Relaxed structures from a DFT study of interstitial La at the 30° Shockley partial in Si (Fd-3m)

They can include metastable forms and reference structures, such as a clean host or a free molecule. Learned potentials proposed many of the starting structures, and made any amorphous part.

The defect in the perfect supercell (LaSi576, charge +2, net moment 1 μB), relaxed in r2SCAN:
577
Lattice="20.0042 -18.8602 0 20.0042 18.8602 0 0 0 15.3993" pbc="T T T"
Si 20.002 -16.5 0.001
Si 22.225 -15.721 0.001
Si 22.223 -13.363 0.002
Si 15.564 -13.34 0
Si 17.788 -12.563 0
Si 24.446 -12.585 0.003
Si 11.114 -10.202 0
Si 17.786 -10.208 0
Si 24.439 -10.225 0.005
Si 26.665 -9.452 0.006
Si 13.338 -9.423 0.001
Si 20.009 -9.428 0.001
Si 13.339 -7.068 0.001
Si 20.01 -7.072 0
Si 8.889 -6.285 0
Si 15.563 -6.287 0.001
Si 22.234 -6.285 0.002
Si 28.923 -6.31 0.006
Si 8.889 -3.931 0
Si 15.563 -3.932 0.001
Si 22.233 -3.929 0
Si 35.548 -3.922 0.002
Si 11.114 -3.15 0.001
Si 4.44 -3.146 -0.001
Si 17.787 -3.147 0.001
Si 24.454 -3.136 0.003
Si 4.439 -0.791 0
Si 11.113 -0.795 0.001
Si 17.785 -0.792 0.001
Si 24.45 -0.779 0.001
Si 37.79 -0.775 0.001
Si 31.104 -0.671 0.03
Si 0.004 0.001 0.003
Si 6.664 -0.013 0.001
Si 13.338 -0.015 0.001
Si 20.006 -0.003 0
Si 26.669 0.013 0.006
Si 33.357 0.047 0.014
Si 6.66 2.341 0.002
Si 13.338 2.339 0.002
Si 20.006 2.354 0
Si 26.672 2.372 0.001
Si 33.349 2.4 0.006
Si 8.886 3.116 0.003
Si 15.562 3.121 0.002
Si 22.227 3.144 0
Si 28.885 3.18 0.011
Si 35.575 3.166 0.001
Si 8.879 5.469 0.006
Si 15.567 5.474 0.008
Si 22.227 5.501 0
Si 28.89 5.531 0.003
Si 11.113 6.227 0.012
Si 17.784 6.274 0.001
Si 24.448 6.291 0
Si 31.117 6.303 0.001
Si 11.102 8.578 0.025
Si 17.786 8.631 0.005
Si 24.448 8.647 0
Si 13.339 9.372 0.009
Si 20.005 9.426 0.001
Si 26.669 9.438 0
Si 20.003 11.782 0.003
Si 26.669 11.793 0.001
Si 22.224 12.572 0
Si 22.221 14.929 0
Si 31.092 -3.028 0.059
Si 13.367 11.763 0.07
Si 18.895 -15.711 1.926
Si 18.893 -13.355 1.926
Si 25.555 -13.371 1.927
Si 14.45 -12.561 1.926
Si 21.116 -12.574 1.927
Si 14.45 -10.206 1.925
Si 21.113 -10.217 1.927
Si 27.776 -10.236 1.93
Si 10.001 -9.421 1.925
Si 16.674 -9.426 1.925
Si 23.336 -9.435 1.929
Si 10.001 -7.067 1.926
Si 16.675 -7.071 1.925
Si 23.349 -7.078 1.921
Si 30.006 -7.099 1.943
Si 12.226 -6.286 1.926
Si 18.9 -6.288 1.925
Si 25.576 -6.291 1.925
Si 32.207 -6.279 1.949
Si 5.551 -3.928 1.924
Si 12.226 -3.931 1.926
Si 18.9 -3.933 1.924
Si 25.573 -3.932 1.92
Si 32.24 -3.914 1.927
Si 14.451 -3.15 1.926
Si 7.776 -3.148 1.925
Si 21.122 -3.144 1.925
Si 27.799 -3.146 1.927
Si 34.456 -3.121 1.93
Si 1.112 -0.786 1.927
Si 7.776 -0.794 1.926
Si 14.45 -0.795 1.926
Si 21.119 -0.787 1.925
Si 27.786 -0.779 1.924
Si 34.458 -0.76 1.932
Si 3.334 -0.003 1.926
Si 10.001 -0.015 1.926
Si 16.673 -0.011 1.926
Si 23.339 0.003 1.926
Si 36.682 0.012 1.926
Si 10 2.339 1.929
Si 16.674 2.345 1.928
Si 3.331 2.353 1.926
Si 23.339 2.36 1.925
Si 29.996 2.412 1.941
Si 36.677 2.369 1.926
Si 5.554 3.133 1.926
Si 12.226 3.114 1.93
Si 18.894 3.136 1.925
Si 25.558 3.151 1.926
Si 32.227 3.168 1.931
Si 12.229 5.466 1.938
Si 18.895 5.494 1.927
Si 25.56 5.509 1.925
Si 32.23 5.522 1.927
Si 14.451 6.249 1.933
Si 7.775 6.267 1.928
Si 21.115 6.285 1.925
Si 27.778 6.305 1.928
Si 21.115 8.642 1.926
Si 27.78 8.659 1.926
Si 9.995 9.402 1.936
Si 16.671 9.421 1.925
Si 23.336 9.431 1.925
Si 16.666 11.782 1.93
Si 23.334 11.788 1.926
Si 18.889 12.575 1.923
Si 25.555 12.578 1.924
Si 18.883 14.933 1.922
Si 21.109 15.718 1.923
Si 29.981 0.067 1.965
Si 14.463 8.601 1.954
Si 15.56 -13.35 3.85
Si 11.113 -10.203 3.85
Si 13.338 -9.424 3.85
Si 20.013 -7.074 3.848
Si 8.888 -6.284 3.85
Si 22.238 -6.289 3.848
Si 8.889 -3.929 3.85
Si 15.565 -3.934 3.85
Si 22.236 -3.932 3.848
Si 17.789 -3.151 3.85
Si 4.44 -3.143 3.849
Si 24.459 -3.143 3.848
Si 17.787 -0.797 3.848
Si 20.006 -0.004 3.849
Si 26.669 0.001 3.849
Si 20.007 2.353 3.849
Si 26.673 2.363 3.848
Si 22.226 3.144 3.849
Si 35.565 3.154 3.85
Si 22.227 5.501 3.849
Si 24.447 6.291 3.849
Si 24.448 8.649 3.849
Si 20.003 9.43 3.85
Si 26.666 9.446 3.846
Si 26.666 11.798 3.849
Si 22.221 12.575 3.849
Si 22.22 14.931 3.849
Si 17.782 15.724 3.85
Si 20.004 -16.5 3.85
Si 22.227 -15.718 3.85
Si 22.225 -13.362 3.851
Si 17.783 -12.569 3.85
Si 24.448 -12.58 3.851
Si 17.783 -10.213 3.85
Si 24.447 -10.224 3.852
Si 20.006 -9.43 3.851
Si 26.67 -9.44 3.853
Si 13.34 -7.069 3.85
Si 26.674 -7.083 3.854
Si 15.565 -6.288 3.85
Si 28.892 -6.291 3.86
Si 28.903 -3.934 3.853
Si 35.565 -3.923 3.851
Si 11.114 -3.149 3.85
Si 31.114 -3.127 3.854
Si 4.444 -0.788 3.85
Si 11.114 -0.795 3.851
Si 24.449 -0.785 3.85
Si 31.118 -0.765 3.851
Si 37.788 -0.779 3.85
Si 0.002 0.003 3.85
Si 6.667 -0.007 3.85
Si 13.339 -0.015 3.852
Si 33.339 0.018 3.853
Si 6.666 2.349 3.851
Si 13.34 2.339 3.854
Si 33.341 2.375 3.85
Si 8.889 3.13 3.851
Si 15.562 3.126 3.853
Si 28.885 3.176 3.861
Si 8.889 5.486 3.852
Si 15.565 5.483 3.858
Si 28.889 5.529 3.856
Si 11.113 6.267 3.853
Si 17.782 6.28 3.85
Si 31.116 6.303 3.851
Si 11.116 8.625 3.857
Si 17.783 8.639 3.852
Si 13.333 9.422 3.851
Si 13.343 11.785 3.865
Si 19.999 11.787 3.85
Si 15.559 12.58 3.852
Si 18.894 -15.713 5.774
Si 18.893 -13.356 5.774
Si 25.559 -13.367 5.775
Si 14.449 -12.564 5.774
Si 21.116 -12.574 5.775
Si 14.449 -10.208 5.774
Si 21.116 -10.218 5.775
Si 27.782 -10.229 5.775
Si 10 -9.419 5.773
Si 16.673 -9.427 5.775
Si 23.339 -9.434 5.776
Si 10.001 -7.065 5.774
Si 16.678 -7.072 5.775
Si 23.342 -7.077 5.776
Si 30.013 -7.086 5.778
Si 12.226 -6.286 5.774
Si 18.904 -6.289 5.775
Si 25.562 -6.289 5.777
Si 32.226 -6.281 5.791
Si 5.551 -3.927 5.774
Si 12.227 -3.932 5.774
Si 18.902 -3.933 5.775
Si 25.565 -3.932 5.775
Si 32.236 -3.92 5.781
Si 14.452 -3.152 5.774
Si 7.776 -3.146 5.774
Si 21.126 -3.146 5.775
Si 27.783 -3.137 5.771
Si 34.453 -3.13 5.774
Si 1.111 -0.785 5.774
Si 7.778 -0.791 5.775
Si 14.452 -0.799 5.774
Si 21.116 -0.789 5.774
Si 27.786 -0.78 5.773
Si 34.453 -0.773 5.773
Si 3.334 -0.001 5.775
Si 10.002 -0.01 5.775
Si 16.676 -0.017 5.772
Si 23.334 0.001 5.772
Si 30.006 0.013 5.771
Si 36.677 0.009 5.774
Si 10.002 2.346 5.775
Si 16.679 2.336 5.77
Si 3.332 2.355 5.775
Si 23.337 2.359 5.773
Si 30.006 2.376 5.773
Si 36.675 2.367 5.774
Si 5.556 3.136 5.775
Si 12.225 3.127 5.775
Si 18.895 3.136 5.773
Si 25.557 3.147 5.771
Si 32.228 3.161 5.773
Si 12.227 5.484 5.775
Si 18.897 5.494 5.773
Si 25.559 5.507 5.772
Si 32.229 5.517 5.773
Si 7.778 6.274 5.775
Si 14.446 6.277 5.776
Si 21.116 6.285 5.773
Si 27.77 6.321 5.767
Si 14.449 8.64 5.774
Si 21.116 8.643 5.773
Si 27.776 8.671 5.771
Si 10 9.416 5.776
Si 16.67 9.427 5.775
Si 23.336 9.433 5.773
Si 16.669 11.785 5.776
Si 23.332 11.789 5.775
Si 18.89 12.576 5.777
Si 25.555 12.578 5.775
Si 18.89 14.933 5.775
Si 21.113 15.719 5.775
Si 20.004 -16.5 7.699
Si 22.227 -15.718 7.699
Si 22.225 -13.362 7.699
Si 15.56 -13.349 7.698
Si 17.784 -12.568 7.699
Si 24.448 -12.58 7.699
Si 11.113 -10.2 7.697
Si 17.783 -10.212 7.699
Si 24.447 -10.223 7.7
Si 13.338 -9.422 7.698
Si 20.006 -9.43 7.699
Si 26.67 -9.441 7.699
Si 13.34 -7.067 7.699
Si 20.013 -7.074 7.703
Si 26.673 -7.083 7.701
Si 8.888 -6.285 7.699
Si 15.565 -6.287 7.699
Si 22.238 -6.287 7.704
Si 28.892 -6.292 7.694
Si 8.889 -3.931 7.699
Si 15.565 -3.933 7.699
Si 22.236 -3.931 7.703
Si 28.899 -3.935 7.693
Si 35.565 -3.921 7.696
Si 11.113 -3.151 7.699
Si 4.441 -3.144 7.7
Si 17.788 -3.149 7.699
Si 24.459 -3.14 7.7
Si 31.107 -3.129 7.704
Si 4.444 -0.788 7.699
Si 11.114 -0.796 7.698
Si 17.786 -0.794 7.699
Si 24.446 -0.783 7.697
Si 31.119 -0.762 7.696
Si 37.788 -0.778 7.698
Si 0.003 0.003 7.699
Si 6.667 -0.007 7.699
Si 13.338 -0.017 7.697
Si 20.006 -0.004 7.699
Si 26.664 0.006 7.693
Si 33.34 0.02 7.693
Si 6.665 2.349 7.699
Si 13.34 2.337 7.694
Si 20.007 2.353 7.698
Si 26.67 2.368 7.697
Si 33.341 2.378 7.696
Si 8.889 3.129 7.699
Si 15.565 3.114 7.69
Si 22.226 3.144 7.698
Si 28.876 3.198 7.67
Si 35.566 3.155 7.698
Si 8.889 5.486 7.699
Si 15.571 5.466 7.682
Si 22.227 5.501 7.698
Si 28.885 5.545 7.684
Si 11.113 6.266 7.698
Si 17.784 6.276 7.697
Si 24.447 6.291 7.697
Si 31.116 6.306 7.694
Si 11.116 8.624 7.696
Si 17.788 8.635 7.694
Si 24.448 8.648 7.698
Si 13.333 9.422 7.701
Si 20.006 9.427 7.697
Si 26.667 9.442 7.699
Si 13.349 11.79 7.718
Si 19.999 11.785 7.7
Si 26.667 11.796 7.699
Si 15.564 12.581 7.704
Si 22.221 12.574 7.701
Si 22.222 14.93 7.7
Si 17.783 15.725 7.701
Si 29.958 0.119 9.543
Si 18.896 -15.711 9.623
Si 18.894 -13.354 9.623
Si 25.555 -13.371 9.623
Si 14.452 -12.557 9.622
Si 21.117 -12.573 9.623
Si 14.451 -10.203 9.623
Si 21.114 -10.216 9.624
Si 27.776 -10.236 9.622
Si 10.001 -9.421 9.623
Si 16.675 -9.424 9.624
Si 23.337 -9.433 9.622
Si 10.001 -7.067 9.624
Si 16.676 -7.069 9.624
Si 23.349 -7.076 9.632
Si 30.002 -7.104 9.613
Si 12.226 -6.286 9.624
Si 18.9 -6.287 9.625
Si 25.578 -6.287 9.63
Si 5.551 -3.929 9.624
Si 12.226 -3.931 9.624
Si 18.899 -3.931 9.625
Si 25.57 -3.928 9.632
Si 32.241 -3.902 9.645
Si 14.451 -3.15 9.624
Si 7.776 -3.149 9.624
Si 21.121 -3.143 9.624
Si 27.795 -3.137 9.611
Si 34.462 -3.116 9.619
Si 1.112 -0.787 9.622
Si 7.776 -0.795 9.623
Si 14.45 -0.795 9.624
Si 21.117 -0.786 9.624
Si 27.78 -0.767 9.621
Si 34.457 -0.754 9.616
Si 3.334 -0.004 9.623
Si 10.001 -0.017 9.623
Si 16.673 -0.011 9.623
Si 23.337 0.004 9.622
Si 36.684 0.014 9.624
Si 9.999 2.336 9.621
Si 16.675 2.344 9.621
Si 3.331 2.353 9.623
Si 23.338 2.361 9.623
Si 36.677 2.372 9.623
Si 29.986 2.453 9.589
Si 5.554 3.132 9.624
Si 12.225 3.11 9.619
Si 18.895 3.136 9.623
Si 25.557 3.153 9.621
Si 32.228 3.176 9.614
Si 12.229 5.462 9.612
Si 18.896 5.492 9.622
Si 25.559 5.51 9.622
Si 32.231 5.529 9.62
Si 14.458 6.223 9.605
Si 7.775 6.266 9.623
Si 21.116 6.284 9.623
Si 27.778 6.306 9.62
Si 14.478 8.566 9.572
Si 21.116 8.641 9.623
Si 27.78 8.66 9.623
Si 9.997 9.396 9.62
Si 16.676 9.412 9.62
Si 23.337 9.431 9.624
Si 16.667 11.774 9.622
Si 23.335 11.787 9.624
Si 18.89 12.571 9.63
Si 25.556 12.576 9.625
Si 18.887 14.93 9.625
Si 21.112 15.716 9.626
Si 32.208 -6.29 9.656
Si 31.034 -2.837 11.397
Si 20.002 -16.501 11.548
Si 22.225 -15.72 11.548
Si 22.224 -13.361 11.548
Si 15.566 -13.333 11.548
Si 17.791 -12.56 11.549
Si 24.448 -12.583 11.548
Si 11.114 -10.202 11.548
Si 17.787 -10.206 11.549
Si 24.441 -10.221 11.546
Si 13.338 -9.423 11.549
Si 20.01 -9.426 11.55
Si 26.668 -9.448 11.546
Si 13.339 -7.068 11.549
Si 8.889 -6.286 11.549
Si 15.563 -6.287 11.549
Si 8.889 -3.931 11.549
Si 15.563 -3.932 11.549
Si 22.231 -3.928 11.55
Si 35.554 -3.932 11.537
Si 11.114 -3.15 11.549
Si 4.44 -3.147 11.549
Si 17.787 -3.148 11.549
Si 24.452 -3.135 11.549
Si 4.439 -0.793 11.549
Si 11.113 -0.795 11.549
Si 17.785 -0.792 11.549
Si 24.448 -0.778 11.548
Si 37.788 -0.779 11.548
Si 31.082 -0.527 11.485
Si 0.003 -0.001 11.546
Si 6.664 -0.015 11.548
Si 13.338 -0.015 11.549
Si 20.006 -0.003 11.549
Si 26.666 0.017 11.544
Si 33.366 0.068 11.534
Si 6.659 2.339 11.548
Si 13.338 2.339 11.548
Si 20.006 2.354 11.549
Si 26.67 2.375 11.546
Si 33.354 2.418 11.543
Si 8.885 3.111 11.546
Si 15.562 3.121 11.549
Si 22.227 3.144 11.549
Si 28.885 3.179 11.541
Si 35.581 3.176 11.548
Si 8.877 5.463 11.545
Si 15.567 5.475 11.545
Si 22.227 5.501 11.549
Si 28.89 5.531 11.547
Si 11.11 6.219 11.539
Si 17.785 6.273 11.548
Si 24.448 6.291 11.548
Si 31.117 6.303 11.547
Si 11.103 8.567 11.528
Si 17.788 8.629 11.545
Si 24.448 8.647 11.549
Si 13.36 9.284 11.51
Si 20.006 9.425 11.549
Si 26.669 9.439 11.549
Si 13.394 11.632 11.488
Si 20.004 11.781 11.55
Si 26.669 11.793 11.549
Si 22.225 12.572 11.55
Si 22.221 14.928 11.549
Si 20.011 -7.07 11.55
Si 26.676 -7.079 11.571
Si 22.234 -6.284 11.55
Si 28.928 -6.309 11.55
Si 28.906 -3.905 11.567
Si 15.569 12.562 11.564
Si 17.78 15.718 11.555
La 31.763 -5.054 13.124
Si 18.907 -15.698 13.474
Si 25.526 -13.408 13.475
Si 18.901 -13.344 13.474
Si 14.452 -12.558 13.474
Si 21.123 -12.567 13.475
Si 27.689 -10.33 13.475
Si 14.45 -10.203 13.474
Si 21.119 -10.212 13.475
Si 10.001 -9.422 13.474
Si 16.675 -9.424 13.475
Si 23.342 -9.431 13.476
Si 29.878 -7.35 13.489
Si 10.001 -7.067 13.474
Si 16.675 -7.069 13.475
Si 23.34 -7.074 13.475
Si 12.226 -6.286 13.475
Si 18.9 -6.286 13.475
Si 25.563 -6.279 13.481
Si 5.552 -3.93 13.474
Si 12.226 -3.931 13.475
Si 18.898 -3.93 13.475
Si 25.559 -3.923 13.474
Si 7.777 -3.149 13.474
Si 14.45 -3.15 13.475
Si 21.121 -3.142 13.475
Si 27.776 -3.115 13.478
Si 34.474 -3.109 13.462
Si 32.225 -2.222 13.457
Si 1.103 -0.793 13.474
Si 7.776 -0.794 13.474
Si 14.45 -0.795 13.475
Si 21.118 -0.786 13.474
Si 27.778 -0.752 13.473
Si 34.475 -0.727 13.473
Si 3.325 -0.014 13.474
Si 10 -0.015 13.475
Si 16.673 -0.011 13.475
Si 23.338 0.004 13.475
Si 36.714 0.045 13.473
Si 29.982 0.076 13.483
Si 3.317 2.338 13.474
Si 9.999 2.339 13.475
Si 16.675 2.344 13.475
Si 23.339 2.362 13.474
Si 29.995 2.425 13.479
Si 36.69 2.394 13.474
Si 5.538 3.105 13.474
Si 12.225 3.115 13.475
Si 18.895 3.136 13.474
Si 25.559 3.152 13.474
Si 32.233 3.172 13.476
Si 12.226 5.468 13.476
Si 18.896 5.492 13.475
Si 25.56 5.509 13.474
Si 32.231 5.526 13.474
Si 7.741 6.196 13.475
Si 14.454 6.238 13.478
Si 21.116 6.283 13.474
Si 27.778 6.305 13.474
Si 14.472 8.592 13.476
Si 21.116 8.64 13.475
Si 27.78 8.659 13.474
Si 9.92 9.194 13.476
Si 16.681 9.408 13.474
Si 23.337 9.43 13.474
Si 12.25 11.032 13.516
Si 16.681 11.767 13.479
Si 23.335 11.787 13.475
Si 18.898 12.57 13.476
Si 25.557 12.575 13.475
Si 18.887 14.926 13.476
Si 21.11 15.713 13.474
Si 26.679 -7.088 15.388
Si 28.909 -3.929 15.376
Si 15.575 12.578 15.39
Si 17.773 15.725 15.392
